Relaxed structures: RbMg4Sb3

One point defect at a time was put into RbMg4Sb3: Mg vacancy; Sb vacancy (8-fold site); Cu interstitial. The perfect cell has 32 atoms. Its lattice was held, and the atoms relaxed.

RbMg4Sb3 (P4/mmm), relaxed in PBEsol (VASP):
{"group": "P4/mmm", "cell": {"a": 4.687, "c": 11.107}, "sites": [["Mg", "4i", 0, 0.5, 0.3357], ["Rb", "1a", 0, 0, 0], ["Sb", "1b", 0, 0, 0.5], ["Sb", "2h", 0.5, 0.5, 0.1939]]}

RbMg4Sb3 (P4/mmm), relaxed in PBEsol+D3(BJ) (our DFT code):
{"group": "P4/mmm", "cell": {"a": 4.602, "c": 10.749}, "sites": [["Mg", "4i", 0, 0.5, 0.3326], ["Rb", "1a", 0, 0, 0], ["Sb", "1b", 0, 0, 0.5], ["Sb", "2h", 0.5, 0.5, 0.1852]]}

A neutral Mg vacancy in RbMg4Sb3 (P4/mmm), 32-atom cell, relaxed in PBEsol (VASP):
{"group": "Imm2", "cell": {"a": 9.374, "b": 9.374, "c": 22.213}, "sites": [["Mg", "2a", 0, 0, 0.0795], ["Mg", "2a", 0, 0, 0.4159], ["Mg", "2a", 0, 0, 0.5824], ["Mg", "2a", 0, 0, 0.9217], ["Mg", "2b", 0, 0.5, 0.0827], ["Mg", "2b", 0, 0.5, 0.5796], ["Mg", "2b", 0, 0.5, 0.9181], ["Mg", "8e", 0.2435, 0.2579, 0.4182], ["Mg", "8e", 0.25, 0.2516, 0.5813], ["Rb", "4c", 0.2458, 0.5, 0.7501], ["Rb", "4c", 0.2476, 0, 0.7514], ["Sb", "4c", 0.2473, 0.5, 0.5004], ["Sb", "4c", 0.2491, 0, 0.4997], ["Sb", "4d", 0, 0.2478, 0.8492], ["Sb", "4d", 0, 0.2497, 0.1537], ["Sb", "4d", 0, 0.2505, 0.3444], ["Sb", "4d", 0, 0.2511, 0.6531]]}

A neutral Mg vacancy in RbMg4Sb3 (P4/mmm), 32-atom cell, relaxed in PBEsol+D3(BJ) (our DFT code):
{"group": "Imm2", "cell": {"a": 9.203, "b": 9.203, "c": 21.498}, "sites": [["Mg", "2a", 0, 0, 0.0842], ["Mg", "2a", 0, 0, 0.582], ["Mg", "2a", 0, 0, 0.9168], ["Mg", "2b", 0, 0.5, 0.0806], ["Mg", "2b", 0, 0.5, 0.4126], ["Mg", "2b", 0, 0.5, 0.5837], ["Mg", "2b", 0, 0.5, 0.9212], ["Mg", "8e", 0.2431, 0.2415, 0.4162], ["Mg", "8e", 0.2497, 0.2483, 0.5832], ["Rb", "4c", 0.2438, 0, 0.7502], ["Rb", "4c", 0.2459, 0.5, 0.7509], ["Sb", "4c", 0.2447, 0, 0.5003], ["Sb", "4c", 0.2486, 0.5, 0.4994], ["Sb", "4d", 0, 0.2455, 0.3394], ["Sb", "4d", 0, 0.2496, 0.6579], ["Sb", "4d", 0, 0.2508, 0.1586], ["Sb", "4d", 0, 0.2526, 0.845]]}

A neutral Sb vacancy (8-fold site) in RbMg4Sb3 (P4/mmm), 32-atom cell, spin-polarized, relaxed in PBEsol (VASP):
{"group": "I4/mmm", "cell": {"a": 9.374, "c": 22.213}, "sites": [["Mg", "16n", 0, 0.2421, 0.0757], ["Mg", "16n", 0, 0.2518, 0.4177], ["Rb", "4d", 0, 0.5, 0.25], ["Rb", "4e", 0, 0, 0.2473], ["Sb", "2b", 0, 0, 0.5], ["Sb", "4c", 0, 0.5, 0], ["Sb", "16m", 0.2455, 0.2455, 0.1506]]}

A neutral Sb vacancy (8-fold site) in RbMg4Sb3 (P4/mmm), 32-atom cell, spin-polarized, relaxed in PBEsol+D3(BJ) (our DFT code):
{"group": "I4/mmm", "cell": {"a": 9.203, "c": 21.498}, "sites": [["Mg", "16n", 0, 0.2399, 0.0762], ["Mg", "16n", 0, 0.2523, 0.4158], ["Rb", "4d", 0, 0.5, 0.25], ["Rb", "4e", 0, 0, 0.2494], ["Sb", "2b", 0, 0, 0.5], ["Sb", "4c", 0, 0.5, 0], ["Sb", "16m", 0.2445, 0.2445, 0.155]]}

A neutral Sb vacancy (8-fold site) in RbMg4Sb3 (P4/mmm), 32-atom cell, spin-polarized, relaxed in r2SCAN (our DFT code):
{"group": "I4/mmm", "cell": {"a": 9.428, "c": 22.575}, "sites": [["Mg", "16n", 0, 0.2441, 0.0746], ["Mg", "16n", 0, 0.2517, 0.4191], ["Rb", "4d", 0, 0.5, 0.25], ["Rb", "4e", 0, 0, 0.2471], ["Sb", "2b", 0, 0, 0.5], ["Sb", "4c", 0, 0.5, 0], ["Sb", "16m", 0.2458, 0.2458, 0.1467]]}

A neutral Cu interstitial in RbMg4Sb3 (P4/mmm), 32-atom cell, relaxed in PBEsol (VASP):
{"group": "I4/mmm", "cell": {"a": 9.374, "c": 22.213}, "sites": [["Cu", "2b", 0, 0, 0.5], ["Mg", "16n", 0, 0.2495, 0.419], ["Mg", "16n", 0, 0.2497, 0.0825], ["Rb", "8f", 0.25, 0.25, 0.25], ["Sb", "4e", 0, 0, 0.1543], ["Sb", "4e", 0, 0, 0.3469], ["Sb", "8g", 0, 0.5, 0.1524], ["Sb", "8h", 0.2485, 0.2485, 0]]}

A neutral Cu interstitial in RbMg4Sb3 (P4/mmm), 32-atom cell, relaxed in PBEsol+D3(BJ) (our DFT code):
{"group": "I4/mmm", "cell": {"a": 9.203, "c": 21.498}, "sites": [["Cu", "2b", 0, 0, 0.5], ["Mg", "16n", 0, 0.2494, 0.0845], ["Mg", "16n", 0, 0.2504, 0.4172], ["Rb", "8f", 0.25, 0.25, 0.25], ["Sb", "4e", 0, 0, 0.1593], ["Sb", "4e", 0, 0, 0.3428], ["Sb", "8g", 0, 0.5, 0.1571], ["Sb", "8h", 0.2479, 0.2479, 0]]}

A neutral Cu interstitial in RbMg4Sb3 (P4/mmm), 32-atom cell, relaxed in r2SCAN (our DFT code):
{"group": "I4/mmm", "cell": {"a": 9.428, "c": 22.575}, "sites": [["Cu", "2b", 0, 0, 0.5], ["Mg", "16n", 0, 0.2494, 0.4205], ["Mg", "16n", 0, 0.2495, 0.0813], ["Rb", "8f", 0.25, 0.25, 0.25], ["Sb", "4e", 0, 0, 0.1505], ["Sb", "4e", 0, 0, 0.3507], ["Sb", "8g", 0, 0.5, 0.1485], ["Sb", "8h", 0.2478, 0.2478, 0]]}
